Relaxed surfaces of Rh2HfSn (I4/mmm)

Miller indices refer to the conventional cell with roughly a = 4.3 Å, c = 7.5 Å. A slab's termination, or an adsorbate's site, needn't be the most stable one. Unless it was free, the lattice is the bulk crystal's, which may come from another functional.

A (112) slab with Cl added as an adsorbate (ClHf8Rh16Sn8), relaxed in r2SCAN with the first 16 atoms held:
33
Lattice="4.765 6.006 0 -4.765 6.006 0 0 0 21.9948" pbc="T T F"
Sn -2.589 6.006 6.027
Sn 2.176 6.006 6.027
Rh -0.198 1.451 6.415
Hf 2.218 3.003 6.352
Rh -0.198 4.555 6.415
Rh -0.198 7.456 6.415
Hf 2.218 9.009 6.352
Rh -0.198 10.561 6.415
Rh -2.436 4.518 8.53
Rh 2.329 4.518 8.53
Rh -2.436 7.494 8.53
Rh 2.329 7.494 8.53
Sn -0.015 3.003 8.576
Hf -4.741 6.006 8.584
Hf 0.024 6.006 8.584
Sn -0.015 9.009 8.576
Hf -1.941 3 10.899
Rh 0.519 4.507 10.934
Sn -1.947 6.006 10.929
Sn 2.898 6.006 10.923
Rh 0.518 7.506 10.934
Hf -1.941 9.012 10.9
Rh 0.522 1.523 10.954
Rh 0.523 10.492 10.954
Rh 3.087 4.441 13.05
Rh 3.088 7.57 13.05
Rh -1.7 4.443 13.055
Hf 0.638 6.006 13.11
Rh -1.698 7.569 13.055
Sn 0.699 3.023 13.402
Hf -4.088 6.005 13.413
Sn 0.698 8.989 13.4
Cl -4.259 6.007 15.765

A (112) slab with CO added as an adsorbate (CHf8ORh16Sn8), relaxed in r2SCAN with the first 16 atoms held:
34
Lattice="4.765 6.006 0 -4.765 6.006 0 0 0 21.9948" pbc="T T F"
Sn -2.589 6.006 6.027
Sn 2.176 6.006 6.027
Rh -0.198 1.451 6.415
Hf 2.218 3.003 6.352
Rh -0.198 4.555 6.415
Rh -0.198 7.456 6.415
Hf 2.218 9.009 6.352
Rh -0.198 10.561 6.415
Rh -2.436 4.518 8.53
Rh 2.329 4.518 8.53
Rh -2.436 7.494 8.53
Rh 2.329 7.494 8.53
Sn -0.015 3.003 8.576
Hf -4.741 6.006 8.584
Hf 0.024 6.006 8.584
Sn -0.015 9.009 8.576
Hf -1.923 2.996 10.916
Sn -1.886 6 10.903
Sn 2.879 6.021 10.923
Rh 0.529 7.506 10.946
Hf -1.933 9.007 10.899
Rh 0.506 1.497 10.999
Rh 0.542 4.489 10.961
Rh 0.54 10.497 10.96
Rh -1.626 4.434 13.07
Rh 3.11 4.429 13.061
Hf 0.675 5.995 13.146
Rh -1.641 7.538 13.073
Hf -3.997 5.976 13.173
Rh 3.219 7.388 13.345
Sn 0.732 9.012 13.412
Sn 0.767 3.016 13.45
C 3.133 6.881 15.139
O 3.06 6.627 16.262

A (112) slab with CO added as an adsorbate (CHf8ORh16Sn8), relaxed in r2SCAN with the first 16 atoms held:
34
Lattice="4.765 6.006 0 -4.765 6.006 0 0 0 21.9948" pbc="T T F"
Sn -2.589 6.006 6.027
Sn 2.176 6.006 6.027
Rh -0.198 1.451 6.415
Hf 2.218 3.003 6.352
Rh -0.198 4.555 6.415
Rh -0.198 7.456 6.415
Hf 2.218 9.009 6.352
Rh -0.198 10.561 6.415
Rh -2.436 4.518 8.53
Rh 2.329 4.518 8.53
Rh -2.436 7.494 8.53
Rh 2.329 7.494 8.53
Sn -0.015 3.003 8.576
Hf -4.741 6.006 8.584
Hf 0.024 6.006 8.584
Sn -0.015 9.009 8.576
Hf -1.937 2.998 10.89
Sn -1.889 6.006 10.908
Sn 2.883 6.006 10.903
Hf -1.937 9.014 10.89
Rh 0.543 1.512 10.961
Rh 0.516 4.502 10.983
Rh 0.516 7.51 10.983
Rh 0.543 10.5 10.961
Rh 3.124 4.429 13.071
Rh 3.124 7.583 13.071
Rh -1.618 4.575 13.2
Hf -4.124 6.006 13.152
Hf 0.798 6.006 13.186
Rh -1.618 7.437 13.2
Sn 0.744 3 13.45
Sn 0.744 9.012 13.45
C -1.692 6.006 14.69
O -1.723 6.006 15.863

A (112) slab with CO added as an adsorbate (CHf8ORh16Sn8), relaxed in r2SCAN with the first 16 atoms held:
34
Lattice="4.765 6.006 0 -4.765 6.006 0 0 0 21.9948" pbc="T T F"
Sn -2.589 6.006 6.027
Sn 2.176 6.006 6.027
Rh -0.198 1.451 6.415
Hf 2.218 3.003 6.352
Rh -0.198 4.555 6.415
Rh -0.198 7.456 6.415
Hf 2.218 9.009 6.352
Rh -0.198 10.561 6.415
Rh -2.436 4.518 8.53
Rh 2.329 4.518 8.53
Rh -2.436 7.494 8.53
Rh 2.329 7.494 8.53
Sn -0.015 3.003 8.576
Hf -4.741 6.006 8.584
Hf 0.024 6.006 8.584
Sn -0.015 9.009 8.576
Hf -1.929 2.996 10.904
Rh 0.525 4.483 10.935
Sn -1.868 6.006 10.927
Sn 2.85 6.006 10.896
Rh 0.525 7.529 10.935
Hf -1.929 9.016 10.904
Rh 0.543 1.5 10.971
Rh 0.543 10.512 10.971
Rh -1.668 4.43 13.083
Rh 3.157 4.514 13.1
Rh 3.157 7.498 13.1
Rh -1.668 7.582 13.082
Hf -4.003 6.006 13.181
Hf 0.657 6.006 13.209
Sn 0.725 3.01 13.411
Sn 0.725 9.002 13.411
C 2.398 6.006 14.618
O 3.147 6.006 15.539

A (112) slab with Cl added as an adsorbate (ClHf8Rh16Sn8), relaxed in HSE06+D4 with the first 16 atoms held:
33
Lattice="4.765 6.006 0 -4.765 6.006 0 0 0 21.9948" pbc="T T F"
Sn -2.589 6.006 6.027
Sn 2.176 6.006 6.027
Rh -0.198 1.451 6.415
Hf 2.218 3.003 6.352
Rh -0.198 4.555 6.415
Rh -0.198 7.456 6.415
Hf 2.218 9.009 6.352
Rh -0.198 10.561 6.415
Rh -2.436 4.518 8.53
Rh 2.329 4.518 8.53
Rh -2.436 7.494 8.53
Rh 2.329 7.494 8.53
Sn -0.015 3.003 8.576
Hf -4.741 6.006 8.584
Hf 0.024 6.006 8.584
Sn -0.015 9.009 8.576
Rh 0.525 1.52 10.9
Hf -1.94 3 10.856
Rh 0.522 4.507 10.888
Sn -1.95 6.006 10.883
Sn 2.889 6.006 10.879
Rh 0.522 7.504 10.887
Hf -1.94 9.012 10.856
Rh 0.525 10.491 10.9
Rh -1.663 4.448 12.98
Rh 3.114 4.446 12.976
Rh -1.663 7.564 12.98
Rh 3.114 7.566 12.976
Hf 0.651 6.006 13.058
Sn 0.732 3.018 13.306
Hf -4.077 6.007 13.315
Sn 0.732 8.994 13.306
Cl -4.277 6.006 15.654

A (112) slab with CO added as an adsorbate (CHf8ORh16Sn8), relaxed in HSE06+D4 with the first 16 atoms held:
34
Lattice="4.765 6.006 0 -4.765 6.006 0 0 0 21.9948" pbc="T T F"
Sn -2.589 6.006 6.027
Sn 2.176 6.006 6.027
Rh -0.198 1.451 6.415
Hf 2.218 3.003 6.352
Rh -0.198 4.555 6.415
Rh -0.198 7.456 6.415
Hf 2.218 9.009 6.352
Rh -0.198 10.561 6.415
Rh -2.436 4.518 8.53
Rh 2.329 4.518 8.53
Rh -2.436 7.494 8.53
Rh 2.329 7.494 8.53
Sn -0.015 3.003 8.576
Hf -4.741 6.006 8.584
Hf 0.024 6.006 8.584
Sn -0.015 9.009 8.576
Rh 0.491 1.491 10.932
Hf -1.933 2.997 10.863
Rh 0.535 4.494 10.909
Sn -1.905 6.005 10.859
Sn 2.864 6.02 10.87
Rh 0.52 7.5 10.898
Hf -1.941 9.007 10.851
Rh 0.534 10.501 10.904
Rh -1.608 4.445 12.986
Rh 3.12 4.445 12.981
Rh -1.618 7.545 13.003
Hf -3.986 5.979 13.11
Hf 0.681 5.995 13.085
Rh 3.238 7.395 13.224
Sn 0.787 3.016 13.334
Sn 0.747 9.027 13.297
C 3.148 6.947 15.03
O 3.074 6.751 16.157
